Relaxed crystal structures

SnIBr (Pnma), relaxed in rev-vdW-DF2:
{"group": "Pnma", "cell": {"a": 8.793, "b": 4.369, "c": 10.596}, "sites": [["Sn", "4c", 0.1371, 0.25, 0.1579], ["I", "4c", 0.0063, 0.25, 0.6704], ["Br", "4c", 0.3417, 0.25, 0.4478]]}

IBr (Cmcm), relaxed in rev-vdW-DF2:
{"group": "Cmcm", "cell": {"a": 6.961, "b": 4.77, "c": 8.78}, "sites": [["I", "4a", 0, 0, 0], ["Br", "4c", 0, 0.346, 0.25]]}

IBr (Cmcm), relaxed in r2SCAN:
{"group": "Cmcm", "cell": {"a": 7.211, "b": 5.118, "c": 8.695}, "sites": [["I", "4a", 0, 0, 0], ["Br", "4c", 0, 0.3203, 0.25]]}

RbIBr2 (R-3m), relaxed in rev-vdW-DF2:
{"group": "R-3m", "cell": {"a": 6.29, "c": 12.794}, "sites": [["Rb", "3a", 0, 0, 0], ["I", "3b", 0, 0, 0.5], ["Br", "6c", 0, 0, 0.2866]]}

SnI4 (P-43m), relaxed in rev-vdW-DF2:
{"group": "P-43m", "cell": {"a": 6.076}, "sites": [["Sn", "1a", 0, 0, 0], ["I", "4e", 0.2579, 0.2579, 0.2579]]}

IBrCl2 (P-1), relaxed in rev-vdW-DF2:
{"group": "P-1", "cell": {"a": 5.592, "b": 5.926, "c": 8.29, "alpha": 78.03, "beta": 75.86, "gamma": 75.14}, "sites": [["I", "2i", 0.1742, 0.0098, 0.1923], ["Br", "2i", 0.2317, 0.7027, -0.0435], ["Cl", "2i", 0.5269, 0.7527, 0.3088], ["Cl", "2i", 0.1008, 0.3007, 0.3787]]}

SnI2Cl6 (I4/m), relaxed in rev-vdW-DF2:
{"group": "I4/m", "cell": {"a": 8.493, "c": 8.052}, "sites": [["Sn", "2a", 0, 0, 0], ["I", "4c", 0, 0.5, 0], ["Cl", "8h", 0.2497, 0.173, 0], ["Cl", "4e", 0, 0, 0.294]]}

IBr2Cl (Pmma), relaxed in rev-vdW-DF2:
{"group": "Pmma", "cell": {"a": 8.361, "b": 6.74, "c": 4.619}, "sites": [["I", "2a", 0, 0, 0], ["Br", "2d", 0, 0.5, 0.5], ["Br", "2f", 0.25, 0.5, 0.1741], ["Cl", "2e", 0.25, 0, 0.6695]]}

Br (Cmcm), relaxed in rev-vdW-DF2:
{"group": "Cmcm", "cell": {"a": 6.69, "b": 4.526, "c": 8.253}, "sites": [["Br", "4a", 0, 0, 0], ["Br", "4c", 0, 0.3397, 0.25]]}

SnI2Cl6 (P-1), relaxed in rev-vdW-DF2:
{"group": "P-1", "cell": {"a": 6.354, "b": 7.809, "c": 7.736, "alpha": 78.78, "beta": 64.99, "gamma": 53.79}, "sites": [["Sn", "1a", 0, 0, 0], ["I", "2i", 0.0062, 0.2463, 0.476], ["Cl", "2i", 0.7825, 0.3012, 0.2391], ["Cl", "2i", 0.8172, 0.8015, 0.2626], ["Cl", "2i", 0.4402, 0.7919, 0.0314]]}

SnI2Cl6 (Cm), relaxed in rev-vdW-DF2:
{"group": "Cm", "cell": {"a": 17.162, "b": 7.899, "c": 4.835, "beta": 90.37}, "sites": [["Sn", "2a", 0.25, 0, 0.128], ["I", "4b", -0.0025, 0.2498, -0.134], ["Cl", "2a", 0.9304, 0, 0.6129], ["Cl", "2a", 0.5644, 0, 0.1163], ["Cl", "2a", 0.1373, 0, 0.3908], ["Cl", "2a", 0.3627, 0, 0.3962], ["Cl", "4b", 0.25, 0.2528, 0.8818]]}

SnI2Cl6 (Imm2), relaxed in rev-vdW-DF2:
{"group": "Imm2", "cell": {"a": 8.266, "b": 8.395, "c": 9.933}, "sites": [["Sn", "2a", 0, 0, 0], ["I", "4d", 0, 0.2494, 0.3996], ["Cl", "4c", 0.23, 0, 0.1333], ["Cl", "4d", 0, 0.2275, 0.8672], ["Cl", "2a", 0, 0, 0.5511], ["Cl", "2b", 0, 0.5, 0.2459]]}

IBr2Cl (P21/m), relaxed in rev-vdW-DF2:
{"group": "P2_1/m", "cell": {"a": 4.112, "b": 8.329, "c": 8.126, "beta": 111.22}, "sites": [["I", "2a", 0, 0, 0], ["Cl", "2e", 0.3322, 0.25, 0.1668], ["Br", "2c", 0, 0, 0.5], ["Br", "2e", 0.3401, 0.25, 0.6591]]}
